Relaxed surfaces of LiAlSe2 (I-42d)

Miller indices refer to the conventional cell with roughly a = 5.8 Å, c = 10.7 Å. A slab's termination, or an adsorbate's site, needn't be the most stable one. Unless it was free, the lattice is the bulk crystal's, which may come from another functional.

A (101) slab (6 Al, 6 Li and 12 Se atoms), relaxed in r2SCAN with the first 10 atoms held:
24
Lattice="5.8722 0 0 -2.9361 6.1329 0 0 0 28.7611" pbc="T T F"
Se 1.468 5.272 11.42
Li 2.936 3.322 12.186
Se 1.33 1.437 12.83
Li 0 5.685 13.474
Se -1.468 3.735 14.24
Al 0 1.916 14.763
Se 4.542 0.031 15.408
Al 2.936 4.279 16.052
Se 1.468 2.461 16.576
Li 2.936 0.51 17.341
Se 1.089 4.226 7.485
Li 2.812 5.868 7.475
Li 2.614 2.641 8.626
Se 1.508 0.445 9.132
Al 0.083 4.712 9.522
Se -1.313 2.859 10.234
Al -0.018 0.961 10.915
Se -1.632 4.774 17.996
Li 0.022 2.975 18.684
Se 4.463 0.939 19.37
Al 2.944 5.17 19.99
Al 2.567 1.305 20.68
Se 1.541 3.386 20.729
Se -1.467 5.737 21.755

A (110) slab (6 Al, 6 Li and 12 Se atoms), relaxed in r2SCAN:
24
Lattice="6.7995 0 0 -1.7281 6.5762 0 0 0 24.6356" pbc="T T F"
Se 2.766 5.827 6.802
Se 0.107 2.383 7.185
Li 2.508 3.418 7.355
Al 6.394 0.123 7.606
Li 1.757 6.501 9.033
Se -0.645 5.672 9.118
Al -0.817 3.274 9.196
Se 3.731 2.478 9.352
Se 0.321 2.526 11.176
Al 2.599 3.261 11.315
Se 2.721 5.656 11.328
Li -1.672 6.555 11.316
Se 3.585 2.367 13.307
Li -0.808 3.267 13.32
Al 1.735 6.55 13.32
Se -0.543 5.814 13.459
Se 2.867 5.766 15.283
Al -1.681 6.562 15.44
Se 0.219 2.384 15.518
Li 2.621 3.213 15.602
Al 5.53 3.411 17.03
Li 3.372 0.13 17.28
Se -0.757 5.671 17.451
Se 3.63 2.539 17.833

A (102) slab (12 Al, 12 Li and 24 Se atoms), relaxed in r2SCAN:
48
Lattice="5.8722 0 0 0 15.9342 0 0 0 24.1678" pbc="T T F"
Se 4.452 2.092 6.741
Se 4.144 13.862 6.924
Se 4.611 5.916 6.969
Se 4.35 9.749 7.21
Li 5.605 15.822 7.271
Li 5.661 12.006 7.385
Al 5.547 3.828 7.608
Al 5.557 7.871 7.802
Li 3.078 1.709 8.842
Al 3.07 13.767 8.942
Li 2.994 5.765 9.022
Se 1.62 11.797 9.136
Se 1.531 15.637 9.138
Se 1.446 3.791 9.153
Se 1.559 7.847 9.162
Al 2.947 9.861 9.162
Se 4.623 1.648 10.989
Se 4.423 13.718 10.97
Al 0.07 15.552 11.013
Al 0.092 3.606 11.139
Se 4.491 5.516 11.13
Se 4.302 9.607 11.118
Li 0.034 11.642 11.141
Li 0.058 7.646 11.285
Li 2.994 1.451 12.883
Se 1.554 3.581 13.038
Al 3.029 5.491 13.029
Li 2.971 13.389 13.027
Se 1.366 15.424 13.05
Se 1.687 7.449 13.179
Al 3.006 9.479 13.155
Se 1.487 11.313 13.198
Se 4.495 1.25 15.006
Se 4.383 5.307 15.014
Se 4.467 9.394 15.03
Se 4.557 13.234 15.032
Al 0.01 15.171 15.005
Li 0.057 3.332 15.146
Al 0.134 11.264 15.226
Li 0.142 7.389 15.326
Al 2.621 1.226 16.365
Al 2.611 5.269 16.559
Li 2.725 13.025 16.783
Li 2.669 9.21 16.896
Se 1.414 15.282 16.958
Se 1.675 3.181 17.199
Se 1.208 11.17 17.244
Se 1.516 7.006 17.426

A (211) slab (10 Al, 10 Li and 20 Se atoms), relaxed in r2SCAN with the first 16 atoms held:
40
Lattice="6.7995 0 0 -0.8077 10.7026 0 0 0 27.6539" pbc="T T F"
Li 5.128 5.256 11.495
Se 2.734 6.047 11.934
Li 4.264 1.42 12.133
Se 1.87 2.286 12.392
Al 2.592 8.286 12.771
Se 0.318 9.011 12.97
Al 1.728 4.45 13.408
Se 6.253 5.099 13.787
Li 0.864 0.614 14.046
Se 5.27 1.405 14.485
Li 5.992 7.481 14.684
Se 3.599 8.347 14.943
Al 5.128 3.645 15.322
Se 2.853 4.369 15.521
Al 3.456 10.511 15.96
Se 1.989 0.457 16.339
Se 4.348 0.8 7.079
Li -0.031 0.797 7.425
Al 3.921 2.399 8.61
Se 1.84 3.492 8.568
Li 2.7 9.946 8.942
Se 0.248 10.591 9.444
Se 6 6.867 9.669
Li 1.381 5.797 9.829
Al 0.828 2.116 10.261
Se 5.351 2.938 10.397
Al 5.998 8.841 10.836
Se 3.754 9.705 11.228
Li 2.711 6.69 16.692
Se 0.228 7.375 17.05
Al -0.249 9.603 17.328
Li 1.797 2.821 17.375
Se 6.184 3.722 17.45
Se 4.512 10.371 18.109
Al 5.924 5.809 18.641
Li 5.036 2.163 19.046
Se 3.723 6.608 19.023
Se 2.719 2.64 19.694
Al 2.341 4.865 19.802
Se 0.333 5.703 20.633
